Relaxed structures from a DFT study of these cases:
- MoO2Cl2 adsorbed on a full inhibitor layer of pyridine (bound by pyridine → C5H4N* + ½ H2; 4.7 per nm²) on bare Cu(111)
- the reaction [C5H4N]* + MoO2Cl2 → Cl* + [C5H4N]MoO2Cl* at a full inhibitor layer of pyridine (bound by pyridine → C5H4N* + ½ H2; 4.7 per nm²) on bare Cu(111)
- the reaction MoO2Cl2 → MoO2Cl* + Cl* at a full inhibitor layer of pyridine (bound by pyridine → C5H4N* + ½ H2; 4.7 per nm²) on bare Cu(111)
- MoO2Cl2 adsorbed on a full inhibitor layer of pyridine (bound by pyridine → C5H4N* + ½ H2; 4.7 per nm²), less one molecule per cell, on bare Cu(111)
- the reaction MoO2Cl2 → MoO2Cl* + Cl* at a full inhibitor layer of pyridine (bound by pyridine → C5H4N* + ½ H2; 4.7 per nm²), less one molecule per cell, on bare Cu(111)

They can include metastable forms and reference structures, such as a clean host or a free molecule. Learned potentials proposed many of the starting structures, and made any amorphous part.

A slab (C30Cl2Cu108H24MoN6O2), relaxed in r2SCAN+rVV10 with the first 54 atoms held:
173
Lattice="13.0813 0 0 -6.5407 11.3288 0 0 0 25" pbc="T T F"
Cu 2.907 0 6
Cu 7.267 0 6
Cu 11.628 0 6
Cu 0.727 1.259 6
Cu 5.087 1.259 6
Cu 9.448 1.259 6
Cu -1.454 2.518 6
Cu 2.907 2.518 6
Cu 7.267 2.518 6
Cu 0.727 3.776 6
Cu 5.087 3.776 6
Cu 9.448 3.776 6
Cu -1.454 5.035 6
Cu 2.907 5.035 6
Cu 7.267 5.035 6
Cu -3.634 6.294 6
Cu 0.727 6.294 6
Cu 5.087 6.294 6
Cu -1.454 7.553 6
Cu 2.907 7.553 6
Cu 7.267 7.553 6
Cu -3.634 8.811 6
Cu 0.727 8.811 6
Cu 5.087 8.811 6
Cu -5.814 10.07 6
Cu -1.453 10.07 6
Cu 2.907 10.07 6
Cu 1.454 0 8.056
Cu 5.814 0 8.056
Cu 10.174 0 8.056
Cu -0.727 1.259 8.056
Cu 3.634 1.259 8.056
Cu 7.994 1.259 8.056
Cu 1.454 2.518 8.056
Cu 5.814 2.518 8.056
Cu 10.174 2.518 8.056
Cu -0.727 3.776 8.056
Cu 3.634 3.776 8.056
Cu 7.994 3.776 8.056
Cu -2.907 5.035 8.056
Cu 1.454 5.035 8.056
Cu 5.814 5.035 8.056
Cu -0.727 6.294 8.056
Cu 3.634 6.294 8.056
Cu 7.994 6.294 8.056
Cu -2.907 7.553 8.056
Cu 1.454 7.553 8.056
Cu 5.814 7.553 8.056
Cu -5.087 8.811 8.056
Cu -0.727 8.811 8.056
Cu 3.634 8.811 8.056
Cu -2.907 10.07 8.056
Cu 1.454 10.07 8.056
Cu 5.814 10.07 8.056
Cu 13.067 0.021 10.101
Cu 2.171 1.249 10.053
Cu 6.538 1.22 10.05
Cu 4.339 2.509 10.11
Cu 8.737 2.497 10.093
Cu -2.172 3.773 10.069
Cu 2.186 3.769 10.149
Cu 6.521 3.763 10.115
Cu 0.004 5.017 10.148
Cu 4.378 5.013 10.103
Cu 8.716 5.014 10.115
Cu -2.201 6.285 10.058
Cu 2.169 6.274 10.076
Cu 6.529 6.265 10.141
Cu -0.009 7.53 10.071
Cu 8.698 7.55 10.131
Cu 4.384 7.554 10.104
Cu -2.208 8.84 10.138
Cu 2.158 8.812 10.097
Cu 6.524 8.787 10.106
Cu -4.388 10.048 10.093
Cu -0.038 10.03 10.131
Cu 4.338 10.065 10.106
Cu -2.185 11.292 10.08
Cu 2.187 11.314 10.141
Cu 10.899 1.247 10.154
Cu -0.002 2.517 10.158
Cu 5.081 1.169 12.04
Cu 7.246 2.417 12.037
Cu -1.477 7.598 12.019
Cu 2.912 7.56 12.041
Cu 9.508 3.743 12.125
Cu 7.294 4.873 12.147
Cu -1.454 5.07 12.104
Cu 2.934 5.095 12.129
Cu 9.404 6.295 12.104
Cu -5.805 10.069 12.082
Cu -3.617 11.289 12.052
Cu 0.674 11.264 12.112
Cu 0.772 1.232 12.184
Cu 9.368 1.162 12.208
Cu 2.901 2.404 12.162
Cu -1.448 2.569 12.184
Cu 5.076 3.625 12.203
Cu 0.734 3.863 12.235
Cu 0.748 6.318 12.151
Cu 5.05 6.312 12.206
Cu 7.208 7.558 12.211
Cu 0.691 8.77 12.151
Cu -3.677 8.866 12.223
Cu 5.103 8.855 12.175
Cu 2.806 10.002 12.2
Cu 5.141 11.315 12.178
Cu -1.434 10.063 12.572
O -2.287 6.382 13.593
C 1.718 2.027 13.832
C 10.439 2.971 13.825
C 4.128 5.498 13.817
C 4.815 10.396 13.897
N 4.499 4.198 14.029
N 7.437 5.441 14.01
C 7.229 6.783 13.999
N 9.687 1.848 14.052
N 1.168 3.258 14.086
N 3.531 9.947 14.051
H 6.077 1.435 14.19
Cl 0.578 7.207 14.331
O -3.639 8.88 14.397
C -0.925 10.67 14.389
Mo -2.172 7.993 14.494
H 2.528 0.247 14.742
H -1.649 4.62 14.787
H 3.479 7.304 14.769
C 6.016 0.598 14.884
C 2.073 1.217 14.926
C 10.876 3.706 14.939
C 3.772 6.276 14.928
H 6.617 10.905 14.946
H 7.8 3.694 15.04
C 7.631 4.761 15.147
C 5.601 10.541 15.051
C 7.175 7.447 15.229
H 7.01 8.514 15.238
C 9.371 1.462 15.285
H 4.71 2.613 15.326
C 0.969 3.692 15.331
C 4.472 3.665 15.253
H 2.014 9.256 15.263
C 3.036 9.622 15.252
N -1.009 9.664 15.303
H 8.756 0.578 15.364
H 0.574 4.697 15.434
C 6.352 0.79 16.213
C 1.816 1.641 16.223
C 10.573 3.291 16.228
C 3.807 5.748 16.207
C 5.09 10.23 16.302
C 9.805 2.149 16.409
C 1.258 2.896 16.432
C 4.148 4.411 16.373
C 7.617 5.387 16.376
C 7.373 6.757 16.413
C 3.789 9.748 16.408
H 6.648 1.775 16.562
Cl -2.062 6.975 16.645
C -0.627 9.818 16.584
H 2.064 1 17.064
H -2.164 3.877 17.073
H 3.555 6.368 17.061
C -0.202 11.031 17.081
H -0.704 8.936 17.206
H 5.704 10.357 17.188
H 4.158 3.943 17.35
H 7.8 4.817 17.278
H 9.539 1.788 17.396
H 1.062 3.271 17.429
H 7.358 7.284 17.361
H 3.353 9.485 17.365
H 0.085 11.12 18.121

A slab (C30Cu108H24N6), relaxed in r2SCAN+rVV10 with the first 54 atoms held:
168
Lattice="13.0813 0 0 -6.5407 11.3288 0 0 0 25" pbc="T T F"
Cu 2.907 0 6
Cu 7.267 0 6
Cu 11.628 0 6
Cu 0.727 1.259 6
Cu 5.087 1.259 6
Cu 9.448 1.259 6
Cu -1.454 2.518 6
Cu 2.907 2.518 6
Cu 7.267 2.518 6
Cu 0.727 3.776 6
Cu 5.087 3.776 6
Cu 9.448 3.776 6
Cu -1.454 5.035 6
Cu 2.907 5.035 6
Cu 7.267 5.035 6
Cu -3.634 6.294 6
Cu 0.727 6.294 6
Cu 5.087 6.294 6
Cu -1.454 7.553 6
Cu 2.907 7.553 6
Cu 7.267 7.553 6
Cu -3.634 8.811 6
Cu 0.727 8.811 6
Cu 5.087 8.811 6
Cu -5.814 10.07 6
Cu -1.453 10.07 6
Cu 2.907 10.07 6
Cu 1.454 0 8.056
Cu 5.814 0 8.056
Cu 10.174 0 8.056
Cu -0.727 1.259 8.056
Cu 3.634 1.259 8.056
Cu 7.994 1.259 8.056
Cu 1.454 2.518 8.056
Cu 5.814 2.518 8.056
Cu 10.174 2.518 8.056
Cu -0.727 3.776 8.056
Cu 3.634 3.776 8.056
Cu 7.994 3.776 8.056
Cu -2.907 5.035 8.056
Cu 1.454 5.035 8.056
Cu 5.814 5.035 8.056
Cu -0.727 6.294 8.056
Cu 3.634 6.294 8.056
Cu 7.994 6.294 8.056
Cu -2.907 7.553 8.056
Cu 1.454 7.553 8.056
Cu 5.814 7.553 8.056
Cu -5.087 8.811 8.056
Cu -0.727 8.811 8.056
Cu 3.634 8.811 8.056
Cu -2.907 10.07 8.056
Cu 1.454 10.07 8.056
Cu 5.814 10.07 8.056
Cu -0.015 0.023 10.114
Cu 6.532 1.242 10.059
Cu 2.169 1.252 10.061
Cu 4.339 2.509 10.108
Cu 8.731 2.507 10.103
Cu 6.526 3.776 10.129
Cu 10.9 3.76 10.061
Cu 0.005 4.997 10.105
Cu 4.368 5.014 10.108
Cu 8.715 5.012 10.132
Cu -2.206 6.302 10.129
Cu 2.183 6.276 10.07
Cu -0.035 7.534 10.082
Cu 8.704 7.536 10.066
Cu 4.372 7.561 10.113
Cu -2.174 8.789 10.127
Cu 2.167 8.815 10.084
Cu 6.527 8.788 10.107
Cu -4.383 10.058 10.068
Cu -0.032 10.054 10.078
Cu 4.336 10.068 10.108
Cu -2.185 11.296 10.088
Cu 2.182 11.316 10.121
Cu 10.895 1.239 10.16
Cu -0.002 2.516 10.171
Cu 2.194 3.776 10.164
Cu 6.532 6.273 10.156
Cu 5.083 1.206 12.088
Cu 7.237 2.433 12.074
Cu -1.462 5.048 12.076
Cu 0.724 6.327 12.079
Cu 2.852 7.573 12.068
Cu -3.65 8.829 12.068
Cu 0.667 8.796 12.073
Cu -5.777 10.073 12.084
Cu -3.627 11.278 12.075
Cu 0.651 11.298 12.088
Cu 0.766 1.235 12.21
Cu 9.343 1.168 12.172
Cu 2.899 2.407 12.161
Cu -1.449 2.537 12.195
Cu 5.075 3.643 12.182
Cu 9.525 3.771 12.153
Cu 0.732 3.91 12.229
Cu 7.27 4.891 12.197
Cu 2.931 5.135 12.188
Cu 5.044 6.333 12.176
Cu 9.414 6.329 12.156
Cu -1.477 7.477 12.25
Cu 7.283 7.589 12.182
Cu 5.125 8.844 12.18
Cu 2.779 10.014 12.186
Cu -1.478 10.085 12.228
Cu 5.139 11.289 12.201
C 1.647 2.022 13.85
C 4.233 5.505 13.843
C 10.533 2.794 13.854
C 7.992 6.867 13.866
C 4.819 10.197 13.864
N 9.583 1.821 14.025
N 4.671 4.219 14.028
N 7.699 5.536 14.031
C -1.264 9.473 14.047
N 3.481 9.945 14.038
N 1.238 3.315 14.054
N -1.336 8.114 14.147
H 2.406 0.26 14.825
H -1.333 4.228 14.879
H 3.65 7.305 14.858
H -4.401 8.639 14.865
H 6.702 10.364 14.884
C 2.05 1.276 14.976
C 11.007 3.448 15.003
C 3.994 6.286 14.987
C 8.419 7.593 14.99
C 5.642 10.168 15.005
H -0.996 11.295 15.147
H 8.312 0.762 15.246
C 9.098 1.512 15.228
C 4.84 3.702 15.247
H 7.622 3.872 15.237
C 7.831 4.936 15.215
C 2.964 9.673 15.24
C -1.054 10.213 15.224
H 5.16 2.664 15.281
C 1.238 3.868 15.27
H 0.954 4.916 15.316
H -1.313 6.411 15.301
C -1.219 7.492 15.325
H 1.896 9.466 15.264
C 1.986 1.823 16.247
C 8.515 6.983 16.232
C 10.563 3.083 16.264
C 4.222 5.775 16.256
C 5.111 9.905 16.258
C 9.578 2.106 16.385
C 1.58 3.147 16.401
C 4.642 4.454 16.393
C 8.22 5.628 16.35
C -0.917 9.574 16.447
C 3.746 9.65 16.383
C -1.001 8.183 16.505
H 2.27 1.233 17.112
H 10.965 3.569 17.148
H 4.074 6.401 17.13
H -4.243 7.553 17.097
H 5.753 9.892 17.133
H 8.301 5.107 17.296
H 3.293 9.434 17.344
H 9.186 1.808 17.35
H 1.551 3.622 17.374
H 4.816 4.012 17.366
H -0.903 7.644 17.44
H -0.741 10.149 17.351

A slab (C30Cl2Cu108H24MoN6O2, net moment 1 μB), relaxed in r2SCAN+rVV10 with the first 54 atoms held:
173
Lattice="13.0813 0 0 -6.5407 11.3288 0 0 0 25" pbc="T T F"
Cu 2.907 0 6
Cu 7.267 0 6
Cu 11.628 0 6
Cu 0.727 1.259 6
Cu 5.087 1.259 6
Cu 9.448 1.259 6
Cu -1.454 2.518 6
Cu 2.907 2.518 6
Cu 7.267 2.518 6
Cu 0.727 3.776 6
Cu 5.087 3.776 6
Cu 9.448 3.776 6
Cu -1.454 5.035 6
Cu 2.907 5.035 6
Cu 7.267 5.035 6
Cu -3.634 6.294 6
Cu 0.727 6.294 6
Cu 5.087 6.294 6
Cu -1.454 7.553 6
Cu 2.907 7.553 6
Cu 7.267 7.553 6
Cu -3.634 8.811 6
Cu 0.727 8.811 6
Cu 5.087 8.811 6
Cu -5.814 10.07 6
Cu -1.453 10.07 6
Cu 2.907 10.07 6
Cu 1.454 0 8.056
Cu 5.814 0 8.056
Cu 10.174 0 8.056
Cu -0.727 1.259 8.056
Cu 3.634 1.259 8.056
Cu 7.994 1.259 8.056
Cu 1.454 2.518 8.056
Cu 5.814 2.518 8.056
Cu 10.174 2.518 8.056
Cu -0.727 3.776 8.056
Cu 3.634 3.776 8.056
Cu 7.994 3.776 8.056
Cu -2.907 5.035 8.056
Cu 1.454 5.035 8.056
Cu 5.814 5.035 8.056
Cu -0.727 6.294 8.056
Cu 3.634 6.294 8.056
Cu 7.994 6.294 8.056
Cu -2.907 7.553 8.056
Cu 1.454 7.553 8.056
Cu 5.814 7.553 8.056
Cu -5.087 8.811 8.056
Cu -0.727 8.811 8.056
Cu 3.634 8.811 8.056
Cu -2.907 10.07 8.056
Cu 1.454 10.07 8.056
Cu 5.814 10.07 8.056
Cu -0.013 0.021 10.102
Cu 2.171 1.25 10.055
Cu 6.536 1.22 10.05
Cu 4.335 2.512 10.11
Cu 8.736 2.498 10.09
Cu -2.171 3.775 10.075
Cu 2.184 3.769 10.147
Cu 6.52 3.764 10.114
Cu -0.002 5.017 10.146
Cu 4.379 5.014 10.103
Cu 8.716 5.014 10.117
Cu -2.203 6.283 10.059
Cu 2.168 6.275 10.072
Cu 6.53 6.267 10.141
Cu -0.013 7.534 10.07
Cu 8.699 7.546 10.134
Cu 4.385 7.555 10.104
Cu -2.207 8.84 10.137
Cu 2.156 8.812 10.099
Cu 6.526 8.787 10.107
Cu -4.385 10.048 10.095
Cu -0.037 10.03 10.132
Cu 4.339 10.063 10.105
Cu -2.185 11.295 10.082
Cu 2.188 11.311 10.135
Cu 10.898 1.246 10.15
Cu -0.005 2.516 10.158
Cu 5.082 1.184 12.039
Cu 7.246 2.421 12.037
Cu -1.487 7.599 12.019
Cu 2.915 7.561 12.038
Cu 9.505 3.737 12.129
Cu 7.294 4.874 12.145
Cu -1.455 5.075 12.122
Cu 2.932 5.097 12.126
Cu 0.751 6.319 12.135
Cu 9.404 6.291 12.119
Cu -5.799 10.071 12.084
Cu -3.616 11.29 12.057
Cu 0.679 11.273 12.103
Cu 0.771 1.234 12.188
Cu 9.368 1.159 12.194
Cu 2.898 2.406 12.166
Cu -1.452 2.566 12.187
Cu 5.074 3.633 12.202
Cu 0.73 3.868 12.224
Cu 5.051 6.316 12.208
Cu 7.212 7.56 12.213
Cu 0.685 8.774 12.161
Cu -3.671 8.862 12.222
Cu 5.107 8.858 12.176
Cu 2.806 10.001 12.201
Cu 5.143 11.315 12.174
Cu -1.435 10.083 12.544
O -2.263 6.325 13.563
C 1.71 2.05 13.837
C 10.425 2.939 13.829
C 4.122 5.504 13.816
C 4.821 10.39 13.892
N 9.662 1.822 14.043
N 4.49 4.203 14.025
N 7.426 5.439 14.008
C 7.215 6.781 13.999
N 1.151 3.28 14.078
N 3.537 9.945 14.054
H 6.078 1.402 14.196
Cl 0.587 7.288 14.292
O -3.638 8.833 14.431
C -0.954 10.644 14.399
Mo -2.153 7.981 14.487
H 2.513 0.279 14.769
H -1.686 4.589 14.808
H 3.47 7.308 14.772
C 5.988 0.572 14.895
C 2.051 1.248 14.942
C 3.758 6.278 14.928
H 6.627 10.909 14.929
H 7.782 3.69 15.037
C 10.845 3.671 14.95
C 5.612 10.546 15.041
C 7.611 4.756 15.145
C 4.453 3.664 15.247
C 7.15 7.442 15.231
H 6.984 8.508 15.241
H 8.689 0.563 15.334
C 9.318 1.437 15.268
H 4.692 2.612 15.316
C 0.931 3.721 15.316
H 2.024 9.27 15.281
C 3.048 9.632 15.261
N -1.063 9.652 15.325
H 0.527 4.724 15.409
C 6.288 0.774 16.232
C 1.772 1.679 16.232
C 10.522 3.253 16.234
C 3.78 5.743 16.204
C 5.106 10.249 16.297
C 9.743 2.117 16.402
C 1.206 2.933 16.426
C 4.119 4.405 16.367
C 7.587 5.379 16.376
C 7.341 6.748 16.414
C 3.805 9.768 16.413
H 6.588 1.759 16.577
Cl -2.024 6.821 16.583
C -0.737 9.815 16.62
H 2.01 1.045 17.081
H 10.855 3.837 17.085
H 3.52 6.358 17.059
C -0.316 11.03 17.116
H -0.85 8.938 17.244
H 5.722 10.385 17.18
H 4.12 3.933 17.342
H 7.763 4.807 17.278
H 9.457 1.757 17.383
H 0.991 3.314 17.417
H 7.316 7.272 17.363
H 3.373 9.516 17.374
H -0.067 11.133 18.164
